Relaxed structures from a DFT study of a free-standing (011) film of 5 cation layers cut from polar orthorhombic (Pca21) HfO2; polar axis c, bare

They can include metastable forms, forms that only their symmetry keeps from distorting, and reference structures, such as a clean host or a free molecule. Many lattices were held, and may come from another functional. Learned potentials proposed many of the starting structures, and made any amorphous part.

A film (10 Hf and 20 O atoms), relaxed in r2SCAN+rVV10:
30
Lattice="5.2247 0 0 0 7.1084 0 0 0 22" pbc="T T F"
O 4.081 1.665 7.024
O 1.388 1.715 7.117
O 0.961 5.301 7.284
Hf 0.201 0.099 7.39
O 3.638 4.497 7.535
Hf 0.051 3.363 7.572
Hf 2.793 1.652 8.753
O 3.977 6.926 8.768
O 1.342 0.103 9.046
Hf 2.484 5.315 8.963
O 1.628 3.381 9.151
O 4.462 2.711 9.283
O 3.777 5.062 10.549
O 1.175 5.367 10.746
Hf 4.985 7.06 10.734
O 3.232 1.041 10.868
Hf 0.145 3.567 10.901
O 0.719 1.59 11.364
O 3.962 3.276 12.324
Hf 2.764 5.153 12.562
O 4.494 6.385 12.594
O 1.297 3.645 12.672
Hf 2.453 1.756 12.812
O 1.842 6.885 13.087
O 3.909 1.47 14.223
Hf 5.022 3.46 14.199
Hf 0.176 7.067 14.246
O 3.259 4.465 14.316
O 1.134 1.812 14.47
O 0.426 5.242 14.976
